Relaxed crystal structures

GdPd15PSe31 (P1), relaxed in r2SCAN+rVV10:
{"group": "P1", "cell": {"a": 11.569, "b": 11.807, "c": 11.296, "alpha": 59.16, "beta": 59.2, "gamma": 89.94}, "sites": [["Gd", "1a", 0.9901, 0.984, 0.0921], ["Pd", "1a", 0.4987, -0.0014, 0.0019], ["Pd", "1a", -0.0022, 0.4969, 0.0065], ["Pd", "1a", 0.499, 0.4985, 0.0025], ["Pd", "1a", 0.2609, 0.2639, -0.0198], ["Pd", "1a", 0.7467, 0.2501, 0.0005], ["Pd", "1a", 0.251, 0.7478, 0.0026], ["Pd", "1a", 0.7456, 0.7469, 0.0027], ["Pd", "1a", 0.0007, 0.2509, 0.5002], ["Pd", "1a", 0.5033, 0.2543, 0.494], ["Pd", "1a", -0.0148, 0.7418, 0.5238], ["Pd", "1a", 0.5029, 0.7539, 0.4946], ["Pd", "1a", 0.2479, -0.0022, 0.5075], ["Pd", "1a", 0.7493, -0.0059, 0.5072], ["Pd", "1a", 0.2531, 0.5032, 0.4943], ["Pd", "1a", 0.7522, 0.5029, 0.4971], ["P", "1a", 0.839, 0.8395, 0.4488], ["Se", "1a", 0.3489, 0.8556, 0.4097], ["Se", "1a", 0.8578, 0.3595, 0.4018], ["Se", "1a", 0.3516, 0.3542, 0.406], ["Se", "1a", 0.145, 0.1442, 0.5996], ["Se", "1a", 0.6529, 0.1524, 0.5846], ["Se", "1a", 0.149, 0.6441, 0.5958], ["Se", "1a", 0.6472, 0.6468, 0.5926], ["Se", "1a", 0.2709, 0.9959, 0.8734], ["Se", "1a", 0.7371, 0.983, 0.9147], ["Se", "1a", 0.2414, 0.4922, 0.9101], ["Se", "1a", 0.7416, 0.4873, 0.9039], ["Se", "1a", 0.7302, 0.0045, 0.117], ["Se", "1a", 0.2631, 0.0247, 0.0727], ["Se", "1a", 0.7589, 0.5119, 0.0915], ["Se", "1a", 0.2569, 0.5098, 0.1025], ["Se", "1a", 0.9887, 0.1002, 0.4144], ["Se", "1a", 0.4911, 0.1047, 0.4076], ["Se", "1a", 0.9853, 0.6083, 0.4144], ["Se", "1a", 0.4931, 0.6087, 0.4019], ["Se", "1a", 0.0061, 0.8927, 0.6044], ["Se", "1a", 0.5118, 0.895, 0.5915], ["Se", "1a", 0.0116, 0.3983, 0.589], ["Se", "1a", 0.5142, 0.3999, 0.5848], ["Se", "1a", 0.127, 0.2794, 0.8608], ["Se", "1a", 0.6016, 0.2375, 0.9051], ["Se", "1a", 0.0998, 0.7329, 0.9127], ["Se", "1a", 0.5984, 0.7344, 0.911], ["Se", "1a", 0.8922, 0.7554, 0.0979], ["Se", "1a", 0.3955, 0.7607, 0.0994], ["Se", "1a", 0.9059, 0.2622, 0.0829], ["Se", "1a", 0.3962, 0.2632, 0.0913]]}

EuPd15Se32 (P1), relaxed in r2SCAN+rVV10:
{"group": "P1", "cell": {"a": 11.599, "b": 11.84, "c": 11.286, "alpha": 59.26, "beta": 59.28, "gamma": 89.95}, "sites": [["Eu", "1a", 0.0072, 1.0054, 0.0531], ["Pd", "1a", 0.499, 0.9967, 0.0019], ["Pd", "1a", 0.9953, 0.491, 0.0142], ["Pd", "1a", 0.4991, 0.4945, 0.0056], ["Pd", "1a", 0.2652, 0.2647, 0.9761], ["Pd", "1a", 0.7467, 0.246, 0.003], ["Pd", "1a", 0.2531, 0.7449, 0.0025], ["Pd", "1a", 0.7444, 0.7417, 0.0069], ["Pd", "1a", -0.0008, 0.2509, 0.5041], ["Pd", "1a", 0.5044, 0.2582, 0.4898], ["Pd", "1a", 0.9928, 0.7455, 0.5161], ["Pd", "1a", 0.5023, 0.7564, 0.4924], ["Pd", "1a", 0.2463, 1.0006, 0.5075], ["Pd", "1a", 0.7425, 1.0001, 0.5124], ["Pd", "1a", 0.2541, 0.5068, 0.4902], ["Pd", "1a", 0.7529, 0.5062, 0.4934], ["Se", "1a", 0.8387, 0.8453, 0.4376], ["Se", "1a", 0.3494, 0.8606, 0.4062], ["Se", "1a", 0.8592, 0.3605, 0.4015], ["Se", "1a", 0.349, 0.354, 0.4075], ["Se", "1a", 0.1426, 0.144, 0.6053], ["Se", "1a", 0.6511, 0.1561, 0.5864], ["Se", "1a", 0.1508, 0.6503, 0.5893], ["Se", "1a", 0.6388, 0.6415, 0.5965], ["Se", "1a", 0.2901, 0.9961, 0.8586], ["Se", "1a", 0.7343, 0.9774, 0.9207], ["Se", "1a", 0.2387, 0.4877, 0.9174], ["Se", "1a", 0.7413, 0.4832, 0.9063], ["Se", "1a", 0.7238, -0.0002, 0.1238], ["Se", "1a", 0.2669, 0.0261, 0.0644], ["Se", "1a", 0.7591, 0.5088, 0.0934], ["Se", "1a", 0.2572, 0.506, 0.1077], ["Se", "1a", 0.9839, 0.1004, 0.4198], ["Se", "1a", 0.4897, 0.1077, 0.4048], ["Se", "1a", 0.9882, 0.6088, 0.4108], ["Se", "1a", 0.4938, 0.6125, 0.3976], ["Se", "1a", 0.0059, 0.8929, 0.605], ["Se", "1a", 0.5078, 0.8989, 0.5914], ["Se", "1a", 0.0116, 0.4002, 0.5893], ["Se", "1a", 0.5156, 0.404, 0.5801], ["Se", "1a", 0.1395, 0.3037, 0.8418], ["Se", "1a", 0.602, 0.2342, 0.907], ["Se", "1a", 0.0969, 0.7269, 0.918], ["Se", "1a", 0.5984, 0.73, 0.9134], ["Se", "1a", 0.8911, 0.751, 0.1013], ["Se", "1a", 0.397, 0.76, 0.0981], ["Se", "1a", 0.9092, 0.2589, 0.0822], ["Se", "1a", 0.3973, 0.2608, 0.0918]]}

MnPd15Se32 (P1), relaxed in r2SCAN+rVV10:
{"group": "P1", "cell": {"a": 11.625, "b": 11.848, "c": 11.161, "alpha": 58.5, "beta": 58.79, "gamma": 89.98}, "sites": [["Mn", "1a", 0.9842, 0.9828, 0.0443], ["Pd", "1a", 0.5025, 0.002, -0.0037], ["Pd", "1a", 0.0003, 0.5009, -0.0006], ["Pd", "1a", 0.4996, 0.4999, 0.0006], ["Pd", "1a", 0.2508, 0.2515, 0.002], ["Pd", "1a", 0.7483, 0.2512, -0.0007], ["Pd", "1a", 0.2508, 0.7489, 0.0026], ["Pd", "1a", 0.7482, 0.7483, -0.0004], ["Pd", "1a", -0.0039, 0.2454, 0.5088], ["Pd", "1a", 0.4969, 0.2469, 0.5061], ["Pd", "1a", 0.0048, 0.7526, 0.4921], ["Pd", "1a", 0.5016, 0.7513, 0.4969], ["Pd", "1a", 0.243, -0.0067, 0.5133], ["Pd", "1a", 0.7559, 0.0067, 0.4874], ["Pd", "1a", 0.2465, 0.4965, 0.5064], ["Pd", "1a", 0.7522, 0.5011, 0.4967], ["Se", "1a", 0.8614, 0.862, 0.3925], ["Se", "1a", 0.3488, 0.8537, 0.4114], ["Se", "1a", 0.8546, 0.3542, 0.4069], ["Se", "1a", 0.3464, 0.3487, 0.4174], ["Se", "1a", 0.1385, 0.1365, 0.6104], ["Se", "1a", 0.6488, 0.1435, 0.5926], ["Se", "1a", 0.1435, 0.6427, 0.5969], ["Se", "1a", 0.6527, 0.6496, 0.5838], ["Se", "1a", 0.2486, 0.989, 0.8999], ["Se", "1a", 0.7406, 0.9853, 0.9105], ["Se", "1a", 0.2402, 0.4868, 0.91], ["Se", "1a", 0.7411, 0.4889, 0.9015], ["Se", "1a", 0.7391, 0.0066, 0.1122], ["Se", "1a", 0.2631, 0.0157, 0.0897], ["Se", "1a", 0.7597, 0.5135, 0.0901], ["Se", "1a", 0.2585, 0.5115, 0.0988], ["Se", "1a", 0.993, 0.1073, 0.4056], ["Se", "1a", 0.4853, 0.1034, 0.4116], ["Se", "1a", 0.9937, 0.6041, 0.4036], ["Se", "1a", 0.4879, 0.6035, 0.4084], ["Se", "1a", 0.0067, 0.8919, 0.5952], ["Se", "1a", 0.5125, 0.8955, 0.5913], ["Se", "1a", 0.0059, 0.3919, 0.6], ["Se", "1a", 0.5101, 0.3942, 0.5949], ["Se", "1a", 0.1038, 0.241, 0.9078], ["Se", "1a", 0.6028, 0.239, 0.9039], ["Se", "1a", 0.1026, 0.7363, 0.9085], ["Se", "1a", 0.6033, 0.7376, 0.9035], ["Se", "1a", 0.89, 0.7509, 0.1021], ["Se", "1a", 0.3993, 0.7635, 0.0934], ["Se", "1a", 0.8957, 0.265, 0.0937], ["Se", "1a", 0.3973, 0.2626, 0.0961]]}

MnPd15Se31I (P1), relaxed in r2SCAN+rVV10:
{"group": "P1", "cell": {"a": 11.595, "b": 11.85, "c": 11.125, "alpha": 58.99, "beta": 59.27, "gamma": 89.75}, "sites": [["Mn", "1a", 0.998, 0.9968, 0.0273], ["Pd", "1a", 0.5084, 0.0065, -0.0095], ["Pd", "1a", -0.0022, 0.5, 0.0078], ["Pd", "1a", 0.4904, 0.4895, 0.0251], ["Pd", "1a", 0.2529, 0.2546, -0.001], ["Pd", "1a", 0.7486, 0.2485, 0.0065], ["Pd", "1a", 0.2506, 0.7514, 0.0029], ["Pd", "1a", 0.7484, 0.7489, 0.0053], ["Pd", "1a", -0.0038, 0.2463, 0.5076], ["Pd", "1a", 0.5008, 0.248, 0.4957], ["Pd", "1a", 0.0125, 0.7614, 0.4763], ["Pd", "1a", 0.4954, 0.751, 0.4956], ["Pd", "1a", 0.2412, -0.0084, 0.5141], ["Pd", "1a", 0.7744, 0.0243, 0.4541], ["Pd", "1a", 0.2442, 0.4953, 0.5068], ["Pd", "1a", 0.7484, 0.49, 0.5021], ["Se", "1a", 0.9041, 0.901, 0.3344], ["Se", "1a", 0.3455, 0.8532, 0.4084], ["Se", "1a", 0.856, 0.3533, 0.4022], ["Se", "1a", 0.3431, 0.3467, 0.4171], ["Se", "1a", 0.1385, 0.1365, 0.6099], ["Se", "1a", 0.6553, 0.1451, 0.5806], ["Se", "1a", 0.1419, 0.6447, 0.5946], ["I", "1a", 0.6146, 0.612, 0.6437], ["Se", "1a", 0.2519, 0.9921, 0.8951], ["Se", "1a", 0.746, 0.9874, 0.9047], ["Se", "1a", 0.2362, 0.4866, 0.9153], ["Se", "1a", 0.7347, 0.482, 0.9189], ["Se", "1a", 0.7535, 0.0105, 0.1022], ["Se", "1a", 0.2713, 0.0219, 0.0811], ["Se", "1a", 0.7579, 0.5129, 0.1013], ["Se", "1a", 0.2539, 0.5126, 0.105], ["Se", "1a", 1.0015, 0.1135, 0.3953], ["Se", "1a", 0.4841, 0.101, 0.4075], ["Se", "1a", 0.9885, 0.6047, 0.4022], ["Se", "1a", 0.4852, 0.5993, 0.4093], ["Se", "1a", 0.0073, 0.8954, 0.5879], ["Se", "1a", 0.5286, 0.9022, 0.5726], ["Se", "1a", 0.0046, 0.3963, 0.5972], ["Se", "1a", 0.5098, 0.3886, 0.592], ["Se", "1a", 0.1112, 0.2502, 0.8939], ["Se", "1a", 0.6009, 0.2372, 0.9118], ["Se", "1a", 0.1018, 0.7366, 0.9101], ["Se", "1a", 0.5993, 0.7302, 0.9153], ["Se", "1a", 0.8976, 0.7633, 0.0976], ["Se", "1a", 0.4014, 0.7692, 0.0915], ["Se", "1a", 0.903, 0.2676, 0.0901], ["Se", "1a", 0.3926, 0.2568, 0.1062]]}

GdPd15Se31Cl (P1), relaxed in r2SCAN+rVV10:
{"group": "P1", "cell": {"a": 11.476, "b": 11.853, "c": 11.47, "alpha": 58.51, "beta": 59.29, "gamma": 89.67}, "sites": [["Gd", "1a", 0.0452, 0.9847, 0.0509], ["Pd", "1a", 0.4864, 0.9927, 0.0143], ["Pd", "1a", 0.9952, 0.4902, 0.0072], ["Pd", "1a", 0.4938, 0.4965, 0.0096], ["Pd", "1a", 0.2449, 0.2497, 0.0133], ["Pd", "1a", 0.7468, 0.2462, 0.0011], ["Pd", "1a", 0.256, 0.7497, -0.0158], ["Pd", "1a", 0.7429, 0.7435, 0.0074], ["Pd", "1a", -0.0052, 0.2455, 0.5131], ["Pd", "1a", 0.5145, 0.2654, 0.4725], ["Pd", "1a", 0.9977, 0.7456, 0.5138], ["Pd", "1a", 0.5073, 0.758, 0.4859], ["Pd", "1a", 0.2498, 0.0018, 0.5017], ["Pd", "1a", 0.7487, 0.0027, 0.5019], ["Pd", "1a", 0.2531, 0.5043, 0.4939], ["Pd", "1a", 0.7488, 0.5001, 0.5018], ["Se", "1a", 0.8457, 0.8475, 0.4286], ["Se", "1a", 0.3531, 0.8607, 0.4033], ["Se", "1a", 0.8558, 0.3572, 0.4092], ["Se", "1a", 0.3498, 0.3584, 0.4021], ["Se", "1a", 0.1456, 0.1421, 0.6021], ["Se", "1a", 0.6491, 0.1514, 0.5845], ["Se", "1a", 0.1528, 0.6453, 0.5939], ["Se", "1a", 0.6405, 0.6407, 0.5946], ["Cl", "1a", 0.2849, 0.9948, 0.8253], ["Se", "1a", 0.7313, 0.98, 0.9204], ["Se", "1a", 0.2399, 0.4858, 0.9159], ["Se", "1a", 0.737, 0.4835, 0.9082], ["Se", "1a", 0.7562, 0.0083, 0.0993], ["Se", "1a", 0.2339, 1.0008, 0.1401], ["Se", "1a", 0.7557, 0.5076, 0.0926], ["Se", "1a", 0.2514, 0.5112, 0.1031], ["Se", "1a", 0.9868, 0.1013, 0.4216], ["Se", "1a", 0.4976, 0.1129, 0.3924], ["Se", "1a", 0.9865, 0.6033, 0.4194], ["Se", "1a", 0.4963, 0.6135, 0.3955], ["Se", "1a", 0.0044, 0.8893, 0.6078], ["Se", "1a", 0.5128, 0.9012, 0.58], ["Se", "1a", 0.0075, 0.3923, 0.5994], ["Se", "1a", 0.513, 0.3996, 0.5784], ["Se", "1a", 0.1333, 0.2776, 0.8672], ["Se", "1a", 0.5906, 0.2309, 0.9185], ["Se", "1a", 0.0983, 0.7258, 0.9065], ["Se", "1a", 0.5967, 0.7348, 0.9137], ["Se", "1a", 0.8979, 0.7509, 0.0948], ["Se", "1a", 0.3888, 0.7633, 0.093], ["Se", "1a", 0.9051, 0.2564, 0.0837], ["Se", "1a", 0.3905, 0.258, 0.1074]]}

GdPd15SbSe31 (P1), relaxed in r2SCAN+rVV10:
{"group": "P1", "cell": {"a": 11.623, "b": 11.871, "c": 11.209, "alpha": 59.18, "beta": 59.18, "gamma": 90.08}, "sites": [["Gd", "1a", -0.0151, -0.0103, -0.0389], ["Pd", "1a", 0.5085, 1.0107, -0.0156], ["Pd", "1a", 1.0027, 0.5096, -0.014], ["Pd", "1a", 0.502, 0.5083, -0.0099], ["Pd", "1a", 0.2541, 0.2578, 0.994], ["Pd", "1a", 0.7482, 0.2574, -0.0052], ["Pd", "1a", 0.2524, 0.7548, -0.0027], ["Pd", "1a", 0.7384, 0.7392, 0.0175], ["Pd", "1a", -0.0009, 0.2503, 0.4962], ["Pd", "1a", 0.4938, 0.2446, 0.5098], ["Pd", "1a", 1.0047, 0.7475, 0.4955], ["Pd", "1a", 0.4929, 0.7425, 0.5094], ["Pd", "1a", 0.2482, 0.9933, 0.5019], ["Pd", "1a", 0.7601, 1.0141, 0.4758], ["Pd", "1a", 0.245, 0.4918, 0.5104], ["Pd", "1a", 0.7421, 0.4908, 0.5142], ["Sb", "1a", 0.8736, 0.8715, 0.3622], ["Se", "1a", 0.3439, 0.8433, 0.4187], ["Se", "1a", 0.8476, 0.3505, 0.4137], ["Se", "1a", 0.3541, 0.3546, 0.4091], ["Se", "1a", 0.152, 0.1486, 0.5768], ["Se", "1a", 0.6466, 0.1438, 0.5953], ["Se", "1a", 0.1413, 0.6342, 0.6076], ["Se", "1a", 0.6458, 0.6441, 0.5952], ["Se", "1a", 0.2651, 0.9977, 0.8847], ["Se", "1a", 0.7434, 0.9799, 0.9209], ["Se", "1a", 0.2386, 0.4913, 0.9072], ["Se", "1a", 0.7429, 0.4959, 0.8905], ["Se", "1a", 0.7121, 0.0056, 0.1353], ["Se", "1a", 0.27, 0.024, 0.0794], ["Se", "1a", 0.7587, 0.5127, 0.0841], ["Se", "1a", 0.2592, 0.5186, 0.0928], ["Se", "1a", 0.9956, 0.1106, 0.3946], ["Se", "1a", 0.4852, 0.0995, 0.4141], ["Se", "1a", 0.9857, 0.5999, 0.4121], ["Se", "1a", 0.4825, 0.5969, 0.4187], ["Se", "1a", 0.0109, 0.8973, 0.5819], ["Se", "1a", 0.5184, 0.8955, 0.5871], ["Se", "1a", 0.0078, 0.3913, 0.5954], ["Se", "1a", 0.5037, 0.3885, 0.6027], ["Se", "1a", 0.1015, 0.242, 0.9074], ["Se", "1a", 0.6054, 0.2451, 0.8963], ["Se", "1a", 0.0915, 0.7434, 0.9157], ["Se", "1a", 0.6046, 0.7418, 0.9031], ["Se", "1a", 0.86, 0.6993, 0.1576], ["Se", "1a", 0.4016, 0.7706, 0.0876], ["Se", "1a", 0.8982, 0.2725, 0.0874], ["Se", "1a", 0.402, 0.272, 0.0848]]}
